Relaxed structures from a DFT study of these cases:
- rock-salt MgO with 4 Ba for Mg in 16 formula units; one quasi-random cell, stress-free
- rock-salt BaO; stress-free

They can include metastable forms, forms that only their symmetry keeps from distorting, and reference structures, such as a clean host or a free molecule. Many lattices were held, and may come from another functional. Learned potentials proposed many of the starting structures, and made any amorphous part.

A crystal, started in the rock salt structure (4 Ba, 12 Mg and 16 O atoms), relaxed in PBEsol with the lattice free:
32
Lattice="4.5862 4.8101 4.8867 4.4721 4.6211 -4.5822 -4.7314 4.7668 -4.6969" pbc="T T T"
Ba -0.137 7.068 -6.717
O 2.471 6.701 -6.207
Mg 2.223 11.711 -4.808
O 2.443 9.452 -4.651
O -0.584 7.693 -4.459
Mg 2.466 7.418 -4.367
O 4.463 7.526 -3.978
O 0.102 4.309 -2.47
Ba -2.309 4.821 -2.504
O 1.736 6.941 -2.536
Mg -0.319 7.559 -2.499
Mg 2.085 4.82 -2.424
Ba 2.277 9.527 -2.177
O 4.18 5.104 -2.022
Mg 4.723 7.199 -2
O 1.809 2.184 -1.556
O 4.772 9.306 -1.571
Mg 6.759 9.483 -1.645
Mg 1.756 6.903 -0.487
Mg -0.02 4.766 -0.363
O -0.222 6.956 -0.386
O 2.01 5.001 -0.146
Ba 0.096 0.313 -0.029
Mg 4.133 4.978 0.108
Mg 2.079 3.03 0.249
O 2.508 8.54 0.19
O 4.933 6.826 0.251
Mg 4.681 8.814 0.354
O 6.823 8.95 0.46
O 4.26 4.862 2.298
O 2.304 2.669 2.411
Mg 4.54 7.01 2.382

A crystal, started in the rock salt structure (4 Ba, 12 Mg and 16 O atoms), relaxed in r2SCAN+rVV10 with the lattice free:
32
Lattice="4.5905 4.8258 4.8911 4.4644 4.6137 -4.5529 -4.7444 4.7679 -4.6788" pbc="T T T"
Ba -0.116 7.081 -6.684
O 2.49 6.669 -6.139
Mg 2.209 11.707 -4.773
O 2.415 9.442 -4.646
O -0.638 7.71 -4.433
Mg 2.468 7.434 -4.332
O 4.439 7.573 -3.902
O 0.114 4.276 -2.454
Ba -2.28 4.872 -2.534
O 1.692 6.942 -2.535
Mg -0.34 7.598 -2.491
Mg 2.076 4.847 -2.409
Ba 2.299 9.536 -2.155
O 4.171 5.141 -1.989
Mg 4.731 7.216 -1.948
Mg 6.763 9.48 -1.584
O 1.756 2.131 -1.482
O 4.788 9.32 -1.502
Mg 1.718 6.898 -0.496
Mg -0.033 4.765 -0.372
O -0.245 6.941 -0.389
O 1.992 5.008 -0.166
Ba 0.099 0.334 -0.027
Mg 4.116 4.992 0.117
O 2.504 8.492 0.21
Mg 2.056 3.057 0.264
O 4.948 6.823 0.28
Mg 4.708 8.796 0.395
O 6.829 8.927 0.51
O 4.252 4.868 2.292
O 2.3 2.712 2.424
Mg 4.539 7 2.392

A crystal, started in the rock salt structure (4 Ba, 12 Mg and 16 O atoms), relaxed in LDA with the lattice free:
32
Lattice="4.5466 4.7171 4.8167 4.4339 4.538 -4.523 -4.694 4.6844 -4.6359" pbc="T T T"
Ba -0.105 6.937 -6.674
O 2.465 6.575 -6.133
Mg 2.192 11.499 -4.739
O 2.429 9.28 -4.569
O -0.583 7.508 -4.405
Mg 2.446 7.263 -4.297
O 4.44 7.36 -3.947
Ba -2.323 4.732 -2.46
O 1.737 6.809 -2.49
Mg -0.299 7.379 -2.467
O 0.071 4.278 -2.436
Mg 2.064 4.616 -2.356
Ba 2.228 9.397 -2.133
O 4.121 4.996 -1.977
Mg 4.663 7.063 -1.967
Mg 6.701 9.288 -1.676
O 1.835 2.309 -1.641
O 4.725 9.131 -1.581
Mg 1.758 6.774 -0.487
O -0.216 6.838 -0.372
Mg -0.019 4.683 -0.343
O 1.993 4.91 -0.077
Ba 0.063 0.292 -0.026
Mg 4.093 4.87 0.117
Mg 2.071 2.959 0.246
O 4.876 6.709 0.236
O 2.501 8.401 0.18
Mg 4.635 8.69 0.338
O 6.747 8.79 0.437
O 4.239 4.764 2.251
Mg 4.485 6.903 2.324
O 2.284 2.623 2.381
